Relaxed structures from a DFT study of one Ca atom on free-standing monolayer 1H-MoS2 with a 21.8° tilt boundary of pentagons and heptagons, with S-S bonds

They can include metastable forms and reference structures, such as a clean host or a free molecule. Learned potentials proposed many of the starting structures, and made any amorphous part.

A slab (CaMo40S80), relaxed in r2SCAN+rVV10:
121
Lattice="16.932 0 0 0 20.971 0 0 0 17" pbc="T T F"
S 6.654 1.045 6.024
S 2.366 8.207 6.03
S 10.823 8.2 6.026
S 5.459 9.044 5.998
S 13.918 9.041 5.987
S 5.448 11.935 6.008
S 13.904 11.924 5.994
S 10.799 12.766 6.038
S 6.628 19.918 6.039
S 3.73 0.015 6.093
S 15.152 1.034 6.071
S 9.718 1.769 6.143
S 12.69 3.049 6.062
S 4.212 3.063 6.063
S 7.284 4.014 6.079
S 15.746 4.035 6.086
S 1.809 5.024 6.075
S 10.271 5.004 6.07
S 4.818 6.067 6.078
S 13.274 6.067 6.068
S 7.924 7.176 6.084
S 16.388 7.189 6.077
S 8.39 10.486 6.1
S 16.862 10.481 6.095
S 2.359 12.774 6.051
S 7.898 13.798 6.103
S 16.379 13.763 6.098
S 4.788 14.91 6.107
S 13.233 14.886 6.09
S 1.784 15.957 6.107
S 10.234 15.967 6.096
S 15.705 16.891 6.119
S 7.246 16.951 6.1
S 4.166 17.917 6.085
S 12.645 17.901 6.079
S 15.112 19.878 6.082
S 12.218 20.968 6.103
S 1.253 1.801 6.17
S 1.193 19.239 6.233
S 9.69 19.204 6.164
Mo 10.897 3.287 7.643
Mo 5.45 4.377 7.638
Mo 13.909 4.39 7.635
Mo 0.03 5.441 7.625
Mo 8.495 5.411 7.626
Mo 2.986 6.421 7.622
Mo 11.445 6.41 7.616
Mo 6.093 7.398 7.615
Mo 14.552 7.399 7.607
Mo 0.604 8.674 7.608
Mo 9.069 8.671 7.61
Mo 3.752 9.326 7.61
Mo 12.212 9.321 7.599
Mo 6.486 10.487 7.614
Mo 14.948 10.482 7.604
Mo 3.745 11.641 7.621
Mo 12.198 11.639 7.605
Mo 0.602 12.276 7.622
Mo 9.05 12.295 7.62
Mo 6.072 13.575 7.636
Mo 14.533 13.559 7.624
Mo 11.406 14.547 7.636
Mo 8.461 15.558 7.65
Mo 10.461 0.01 7.673
Mo 2.015 0.078 7.692
Mo 4.835 1.425 7.666
Mo 13.31 1.421 7.674
Mo 7.921 2.3 7.65
Mo 16.375 2.341 7.676
Mo 2.432 3.317 7.659
Mo 2.964 14.554 7.658
Mo 0.016 15.5 7.653
Mo 5.414 16.603 7.664
Mo 13.849 16.555 7.661
Mo 2.398 17.673 7.683
Mo 10.863 17.683 7.671
Mo 16.305 18.584 7.711
Mo 7.889 18.663 7.668
Mo 13.277 19.53 7.682
Mo 4.803 19.559 7.678
S 7.924 7.19 9.148
S 16.382 7.208 9.146
S 8.39 10.478 9.127
S 16.852 10.469 9.124
S 1.256 1.838 9.188
S 9.716 1.797 9.169
S 4.224 3.091 9.244
S 12.68 3.088 9.239
S 7.288 4.038 9.195
S 15.743 4.091 9.199
S 10.271 5.03 9.185
S 1.803 5.059 9.194
S 4.819 6.088 9.171
S 13.272 6.093 9.168
S 2.362 8.223 9.194
S 10.827 8.215 9.188
S 5.456 9.045 9.226
S 13.913 9.045 9.217
S 5.448 11.914 9.238
S 13.899 11.902 9.224
S 2.353 12.733 9.214
S 10.804 12.735 9.2
S 16.37 13.722 9.164
S 7.903 13.773 9.166
S 13.224 14.843 9.185
S 4.801 14.884 9.197
S 1.778 15.927 9.229
S 10.234 15.935 9.208
S 15.68 16.8 9.223
S 7.255 16.935 9.22
S 1.246 19.237 9.174
S 9.686 19.2 9.179
S 15.12 19.939 9.225
S 3.758 0.033 9.267
S 12.21 0.01 9.254
S 6.669 1.057 9.293
S 15.144 1.164 9.312
S 4.189 17.902 9.265
S 12.642 17.882 9.268
S 6.642 19.925 9.299
Ca 16.456 18.538 11.013

A slab (CaMo40S80), relaxed in r2SCAN+rVV10:
121
Lattice="16.932 0 0 0 20.971 0 0 0 17" pbc="T T F"
S 6.631 1.05 6.038
S 15.087 1.049 6.019
S 5.462 9.043 6.023
S 13.927 9.043 6.023
S 5.46 11.926 6.023
S 13.925 11.927 6.023
S 6.628 19.918 6.037
S 15.085 19.92 6.019
S 3.727 0.001 6.115
S 12.174 0.001 6.084
S 9.685 1.779 6.147
S 4.201 3.059 6.082
S 12.655 3.06 6.063
S 7.268 4.026 6.1
S 15.728 4.027 6.096
S 1.801 5.012 6.096
S 10.257 5.014 6.089
S 4.814 6.068 6.106
S 13.27 6.069 6.1
S 7.924 7.182 6.109
S 16.39 7.179 6.11
S 2.369 8.199 6.064
S 10.832 8.201 6.062
S 8.406 10.485 6.126
S 16.873 10.485 6.127
S 2.367 12.772 6.064
S 10.829 12.77 6.062
S 7.92 13.789 6.109
S 16.387 13.792 6.109
S 4.811 14.902 6.106
S 13.267 14.901 6.099
S 1.798 15.959 6.096
S 10.253 15.958 6.089
S 7.265 16.943 6.098
S 15.725 16.942 6.094
S 4.198 17.912 6.081
S 12.651 17.911 6.062
S 9.681 19.195 6.147
S 1.223 1.776 6.177
S 1.22 19.198 6.177
Mo 11.44 6.402 7.644
Mo 6.093 7.395 7.643
Mo 14.556 7.39 7.641
Mo 0.608 8.669 7.64
Mo 9.072 8.67 7.639
Mo 3.762 9.322 7.637
Mo 12.225 9.321 7.635
Mo 6.498 10.485 7.637
Mo 14.963 10.485 7.636
Mo 3.76 11.648 7.637
Mo 12.223 11.649 7.635
Mo 0.606 12.302 7.639
Mo 9.07 12.301 7.639
Mo 6.091 13.575 7.643
Mo 14.553 13.581 7.64
Mo 11.437 14.57 7.643
Mo 8.485 15.555 7.649
Mo 1.978 0.002 7.686
Mo 10.428 0.003 7.661
Mo 4.82 1.426 7.687
Mo 13.268 1.417 7.66
Mo 7.898 2.305 7.664
Mo 16.333 2.313 7.659
Mo 2.422 3.304 7.672
Mo 10.871 3.288 7.655
Mo 5.437 4.375 7.664
Mo 13.889 4.372 7.652
Mo 0.023 5.412 7.651
Mo 8.488 5.416 7.65
Mo 2.98 6.404 7.651
Mo 2.977 14.566 7.65
Mo 0.02 15.558 7.65
Mo 5.434 16.595 7.663
Mo 13.885 16.599 7.651
Mo 2.419 17.668 7.671
Mo 10.868 17.685 7.654
Mo 7.893 18.662 7.663
Mo 16.329 18.655 7.658
Mo 4.817 19.544 7.686
Mo 13.266 19.553 7.659
S 8.404 10.486 9.149
S 16.869 10.486 9.148
S 12.172 0 9.236
S 1.199 1.828 9.177
S 9.693 1.787 9.172
S 12.654 3.07 9.247
S 7.278 4.039 9.217
S 15.719 4.045 9.212
S 1.795 5.041 9.217
S 10.259 5.024 9.209
S 4.816 6.089 9.197
S 13.269 6.08 9.189
S 7.924 7.192 9.178
S 16.387 7.19 9.177
S 2.368 8.215 9.219
S 10.833 8.209 9.216
S 13.923 11.923 9.25
S 2.365 12.757 9.218
S 10.83 12.762 9.215
S 7.922 13.779 9.178
S 16.384 13.781 9.176
S 4.812 14.881 9.196
S 13.265 14.89 9.188
S 1.792 15.931 9.216
S 10.256 15.948 9.208
S 7.274 16.93 9.217
S 15.716 16.924 9.212
S 12.65 17.901 9.246
S 1.196 19.146 9.176
S 9.689 19.187 9.17
S 3.756 0 9.27
S 6.659 1.054 9.304
S 15.087 1.052 9.304
S 4.209 3.09 9.266
S 13.925 9.047 9.25
S 5.461 9.05 9.252
S 5.459 11.92 9.252
S 4.205 17.881 9.265
S 6.656 19.913 9.304
S 15.084 19.915 9.303
Ca 1.706 0 10.981

A slab (CaMo40S80), relaxed in r2SCAN+rVV10:
121
Lattice="16.932 0 0 0 20.971 0 0 0 17" pbc="T T F"
S 5.46 9.035 6.141
S 13.914 9.039 6.136
S 5.459 11.935 6.141
S 13.913 11.932 6.136
S 6.625 1.047 6.242
S 13.261 6.062 6.246
S 7.915 7.168 6.248
S 16.382 7.187 6.243
S 2.363 8.192 6.184
S 10.814 8.195 6.181
S 8.398 10.485 6.244
S 16.862 10.486 6.236
S 2.362 12.778 6.184
S 10.814 12.776 6.181
S 7.915 13.802 6.248
S 16.381 13.784 6.242
S 13.26 14.908 6.246
S 6.624 19.922 6.241
S 3.709 0 6.333
S 12.206 0 6.328
S 15.109 1.052 6.307
S 4.184 3.044 6.28
S 12.666 3.049 6.273
S 7.266 4.007 6.274
S 15.728 4.025 6.302
S 1.8 4.999 6.268
S 10.253 5 6.255
S 4.807 6.05 6.254
S 4.806 14.92 6.254
S 1.799 15.971 6.268
S 10.252 15.971 6.254
S 15.728 16.946 6.302
S 7.265 16.963 6.274
S 4.183 17.926 6.28
S 12.665 17.922 6.272
S 15.109 19.919 6.307
S 1.21 1.758 6.448
S 9.697 1.761 6.355
S 1.21 19.213 6.448
S 9.696 19.211 6.355
Mo 3.753 9.327 7.749
Mo 12.205 9.329 7.747
Mo 14.949 10.485 7.746
Mo 3.752 11.643 7.749
Mo 12.205 11.642 7.746
Mo 10.872 3.297 7.844
Mo 5.435 4.375 7.834
Mo 13.886 4.408 7.839
Mo 8.479 5.418 7.807
Mo 0.022 5.456 7.811
Mo 2.978 6.421 7.796
Mo 11.429 6.422 7.788
Mo 6.084 7.398 7.776
Mo 14.543 7.408 7.77
Mo 0.603 8.685 7.757
Mo 9.064 8.674 7.763
Mo 6.49 10.485 7.752
Mo 0.602 12.286 7.757
Mo 9.063 12.296 7.763
Mo 6.084 13.573 7.776
Mo 14.542 13.563 7.77
Mo 2.977 14.549 7.796
Mo 11.429 14.549 7.788
Mo 0.021 15.515 7.811
Mo 8.479 15.552 7.806
Mo 5.434 16.594 7.834
Mo 13.885 16.563 7.838
Mo 10.871 17.674 7.844
Mo 2.005 0 7.947
Mo 10.449 0.001 7.888
Mo 4.814 1.419 7.894
Mo 13.271 1.433 7.905
Mo 7.901 2.305 7.859
Mo 16.331 2.377 7.938
Mo 2.422 3.32 7.881
Mo 2.421 17.651 7.881
Mo 16.331 18.594 7.938
Mo 7.9 18.663 7.859
Mo 13.271 19.538 7.904
Mo 4.814 19.551 7.894
S 4.81 6.107 9.346
S 13.252 6.128 9.346
S 7.913 7.208 9.313
S 16.377 7.241 9.311
S 2.36 8.244 9.345
S 10.818 8.237 9.346
S 8.389 10.485 9.271
S 16.852 10.486 9.266
S 2.36 12.726 9.345
S 10.817 12.734 9.346
S 16.376 13.73 9.311
S 7.912 13.762 9.313
S 13.251 14.843 9.346
S 4.81 14.863 9.346
S 9.697 1.802 9.376
S 1.26 1.859 9.434
S 12.64 3.121 9.45
S 7.275 4.055 9.391
S 15.721 4.164 9.41
S 1.794 5.088 9.386
S 10.251 5.056 9.37
S 5.45 9.058 9.371
S 13.907 9.064 9.367
S 5.449 11.912 9.371
S 13.906 11.907 9.366
S 1.793 15.882 9.386
S 10.25 15.916 9.369
S 15.72 16.807 9.41
S 7.274 16.915 9.391
S 12.639 17.851 9.449
S 1.26 19.112 9.434
S 9.695 19.17 9.375
S 3.768 0 9.503
S 12.19 0 9.479
S 6.662 1.053 9.504
S 15.067 1.248 9.539
S 4.222 3.104 9.46
S 4.221 17.866 9.46
S 15.067 19.723 9.54
S 6.661 19.915 9.504
Ca 0.036 0 10.864
